Relaxed structures: Pnma Sr2Sn(100) on P3221 SiO2(10-10)

1 cell of Sr2Sn(100) on 2 of SiO2(10-10), with [010] along [0001]; the film is strained by +0.6% and −3.3% in the plane and +1.3% along its normal. The learned potential PET-MAD placed the film on the substrate, for up to three pairs of terminations. DFT then relaxed up to 6 Å on each side of the interface, with the rest of the substrate held and the rest of the film rigid, and the same atoms of each slab alone.

The interface (60 O, 30 Si, 12 Sn and 24 Sr atoms), relaxed in r2SCAN+rVV10:
126
Lattice="0 5.3827 0 -9.748 0 0 0 0 60.48" pbc="T T F"
O -8.764 3.945 7.575
O -3.89 3.945 7.575
O -6.995 0.761 7.814
O -2.122 0.761 7.814
Si -8.28 5.165 8.364
Si -3.406 5.165 8.364
Si -5.91 1.584 8.582
Si -1.036 1.584 8.582
O -9.342 1.032 8.671
O -4.468 1.032 8.671
O -6.19 2.802 9.527
O -1.316 2.802 9.527
O -7.778 4.863 9.929
O -2.904 4.863 9.929
Si -7.112 3.586 10.624
Si -2.238 3.586 10.624
O -8.122 2.469 11.199
O -3.248 2.469 11.199
O -6.176 4.16 11.81
O -1.302 4.16 11.81
O -5.216 1.18 12.333
O -0.342 1.18 12.333
Si -8.619 1.802 12.578
Si -3.745 1.802 12.578
Si -6.179 0 12.879
Si -1.305 0 12.879
O -7.656 0.604 13.105
O -2.782 0.604 13.105
O -8.641 2.984 13.674
O -3.767 2.984 13.674
O -5.636 4.779 14.271
O -0.762 4.779 14.271
Si -9.575 3.588 14.84
Si -4.701 3.588 14.84
O -5.636 2.398 15.408
O -0.762 2.398 15.408
O -8.641 4.193 16.006
O -3.767 4.193 16.006
O -7.656 1.19 16.574
O -2.782 1.19 16.574
Si -6.179 1.794 16.8
Si -1.305 1.794 16.8
Si -8.616 0 17.1
Si -3.742 0 17.1
O -5.219 0.604 17.326
O -0.345 0.604 17.326
O -6.204 2.984 17.895
O -1.33 2.984 17.895
O -8.073 4.779 18.492
O -3.199 4.779 18.492
Si -7.138 3.588 19.061
Si -2.264 3.588 19.061
O -8.073 2.398 19.629
O -3.199 2.398 19.629
O -6.204 4.193 20.227
O -1.33 4.193 20.227
O -5.219 1.19 20.795
O -0.345 1.19 20.795
Si -8.616 1.794 21.021
Si -3.742 1.794 21.021
Si -6.179 0 21.321
Si -1.305 0 21.321
O -7.656 0.604 21.547
O -2.782 0.604 21.547
O -8.641 2.984 22.116
O -3.767 2.984 22.116
O -5.598 4.84 22.717
O -0.748 4.766 22.709
Si -9.522 3.625 23.327
Si -4.65 3.658 23.258
O -5.602 2.521 23.861
O -0.664 2.551 24.144
O -3.641 4.241 24.359
O -8.519 4.29 24.399
O -7.59 1.242 24.826
O -2.644 1.193 25.037
Si -6.156 1.858 25.197
Si -3.64 0.021 25.459
Si -8.499 0.091 25.488
Si -1.235 1.871 25.498
O -5.145 0.646 25.652
O -0.271 0.572 25.867
O -6.196 2.856 26.47
O -1.581 2.858 26.733
O -3.349 4.78 26.916
O -7.768 4.953 26.878
O -8.728 2.465 27.062
Si -7.485 3.344 27.458
Si -2.607 3.575 27.848
Sr -5.201 0.604 28.208
O -3.717 2.497 28.276
Sr -9.249 0.792 28.588
Sn -7.069 3.176 29.992
Sn -2.09 5.052 30.125
Sr -3.876 2.594 30.705
Sr -0.079 2.874 31.914
Sr -6.41 0.135 32.259
Sr -2.538 5.361 33.366
Sn -4.275 2.704 34.205
Sn -9.151 0.016 34.282
Sr -7.415 2.707 35.052
Sr -1.49 2.69 36.192
Sr -5.043 0.026 36.546
Sr -8.868 0.01 37.683
Sn -2.26 0.008 38.536
Sn -7.135 2.705 38.45
Sr -3.994 2.698 39.299
Sr -0.17 2.715 40.437
Sr -6.362 5.382 40.791
Sr -2.542 0.014 41.931
Sn -4.275 2.704 42.701
Sn -9.151 0.016 42.778
Sr -7.415 2.707 43.548
Sr -1.49 2.69 44.688
Sr -5.043 0.026 45.042
Sr -8.868 0.01 46.179
Sn -7.135 2.705 46.946
Sn -2.26 0.008 47.033
Sr -3.994 2.698 47.795
Sr -0.147 2.697 48.981
Sr -6.419 0.007 49.443
Sr -2.663 0.003 50.408
Sn -4.325 2.694 51.08
Sn -9.251 0.003 51.664
Sr -7.189 2.694 52.468
Sr -1.469 2.698 52.897

The strained slab of Pnma Sr2Sn(100) alone (12 Sn and 24 Sr atoms), relaxed in r2SCAN+rVV10:
36
Lattice="0 5.3827 0 -9.748 0 0 0 0 38.4" pbc="T T F"
Sr -5.073 0.043 6.962
Sr -9.058 0.042 7.382
Sn -7.013 2.734 8.178
Sn -2.207 0.042 8.746
Sr -3.861 2.733 9.414
Sr -0.098 2.73 10.353
Sr -6.363 0.04 10.847
Sr -2.502 0.037 12.042
Sn -4.256 2.73 12.78
Sn -9.132 0.042 12.857
Sr -7.396 2.732 13.626
Sr -1.471 2.715 14.767
Sr -5.024 0.052 15.121
Sr -8.85 0.036 16.258
Sn -7.116 2.73 17.025
Sn -2.241 0.034 17.111
Sr -3.976 2.724 17.873
Sr -0.151 2.741 19.012
Sr -6.344 0.025 19.366
Sr -2.523 0.039 20.506
Sn -4.256 2.73 21.276
Sn -9.132 0.042 21.353
Sr -7.396 2.732 22.122
Sr -1.471 2.715 23.263
Sr -5.024 0.052 23.617
Sr -8.85 0.036 24.754
Sn -7.116 2.73 25.521
Sn -2.241 0.034 25.607
Sr -3.976 2.724 26.369
Sr -0.129 2.723 27.556
Sr -6.401 0.033 28.018
Sr -2.645 0.028 28.983
Sn -4.306 2.719 29.654
Sn -9.232 0.029 30.239
Sr -7.171 2.719 31.043
Sr -1.451 2.723 31.472

The interface (60 O, 30 Si, 12 Sn and 24 Sr atoms), relaxed in r2SCAN+rVV10:
126
Lattice="0 5.3827 0 -9.748 0 0 0 0 60.48" pbc="T T F"
O -5.275 4.505 7.22
O -0.401 4.505 7.22
Si -4.905 3.753 8.471
Si -0.031 3.753 8.471
O -5.613 2.419 9.013
O -0.739 2.419 9.013
O -8.673 4.196 9.567
O -3.799 4.196 9.567
O -7.62 1.178 10.157
O -2.746 1.178 10.157
Si -6.153 1.794 10.403
Si -1.279 1.794 10.403
Si -8.588 5.38 10.678
Si -3.714 5.38 10.678
O -5.193 0.599 10.909
O -0.319 0.599 10.909
O -6.186 2.972 11.505
O -1.312 2.972 11.505
O -8.052 4.76 12.062
O -3.178 4.76 12.062
Si -7.129 3.579 12.665
Si -2.255 3.579 12.665
O -8.072 2.396 13.229
O -3.198 2.396 13.229
O -6.204 4.193 13.83
O -1.33 4.193 13.83
O -5.219 1.19 14.398
O -0.345 1.19 14.398
Si -8.616 1.794 14.624
Si -3.742 1.794 14.624
Si -6.179 0 14.924
Si -1.305 0 14.924
O -7.656 0.604 15.15
O -2.782 0.604 15.15
O -8.641 2.984 15.718
O -3.767 2.984 15.718
O -5.636 4.779 16.316
O -0.762 4.779 16.316
Si -9.575 3.588 16.885
Si -4.701 3.588 16.885
O -5.636 2.398 17.453
O -0.762 2.398 17.453
O -8.641 4.193 18.051
O -3.767 4.193 18.051
O -7.656 1.19 18.619
O -2.782 1.19 18.619
Si -6.179 1.794 18.845
Si -1.305 1.794 18.845
Si -8.616 0 19.145
Si -3.742 0 19.145
O -5.219 0.604 19.371
O -0.345 0.604 19.371
O -6.204 2.984 19.939
O -1.33 2.984 19.939
O -8.073 4.779 20.537
O -3.199 4.779 20.537
Si -7.138 3.588 21.106
Si -2.264 3.588 21.106
O -8.073 2.398 21.674
O -3.199 2.398 21.674
O -6.204 4.193 22.272
O -1.33 4.193 22.272
O -5.219 1.19 22.84
O -0.345 1.19 22.84
Si -8.616 1.794 23.066
Si -3.742 1.794 23.066
Si -6.177 0.015 23.339
Si -1.296 5.379 23.374
O -7.665 0.58 23.533
O -2.776 0.6 23.582
O -3.752 2.972 24.176
O -8.75 2.862 24.299
O -5.534 4.851 24.703
O -0.73 4.755 24.758
Si -4.863 3.492 25.223
O -6.023 2.365 25.327
Si -0.049 3.44 25.402
O -1.139 2.328 25.861
O -7.42 0.344 26.398
Si -6.329 1.504 26.662
O -4.207 3.776 26.688
O -9.08 3.828 26.838
O -2.392 0.267 26.895
O -4.87 0.901 27.104
Si -1.392 1.474 27.233
Si -3.778 5.128 27.62
Si -8.411 5.164 27.553
O -9.669 0.851 27.667
O -6.794 2.435 27.867
O -1.864 2.374 28.496
Sr -4.678 2.578 28.9
Sr -8.773 2.566 29.16
Sn -7.143 5.166 30.225
Sn -1.884 2.398 30.74
Sr -3.939 5.128 31.113
Sr -0.183 5.126 32.242
Sr -6.666 2.44 32.587
Sr -2.775 2.423 33.769
Sn -4.511 5.12 34.576
Sn -9.388 2.431 34.653
Sr -7.651 5.122 35.423
Sr -1.727 5.105 36.563
Sr -5.28 2.441 36.917
Sr -9.105 2.425 38.055
Sn -7.371 5.12 38.822
Sn -2.496 2.423 38.908
Sr -4.231 5.113 39.67
Sr -0.406 5.13 40.808
Sr -6.599 2.414 41.163
Sr -2.779 2.429 42.302
Sn -9.388 2.431 43.15
Sn -4.511 5.12 43.072
Sr -7.651 5.122 43.919
Sr -1.727 5.105 45.06
Sr -5.28 2.441 45.413
Sr -9.105 2.425 46.551
Sn -7.371 5.12 47.318
Sn -2.496 2.423 47.404
Sr -4.231 5.113 48.166
Sr -0.384 5.112 49.353
Sr -6.656 2.422 49.814
Sr -2.9 2.418 50.779
Sn -4.561 5.109 51.451
Sn -9.487 2.418 52.035
Sr -7.426 5.109 52.84
Sr -1.706 5.113 53.269
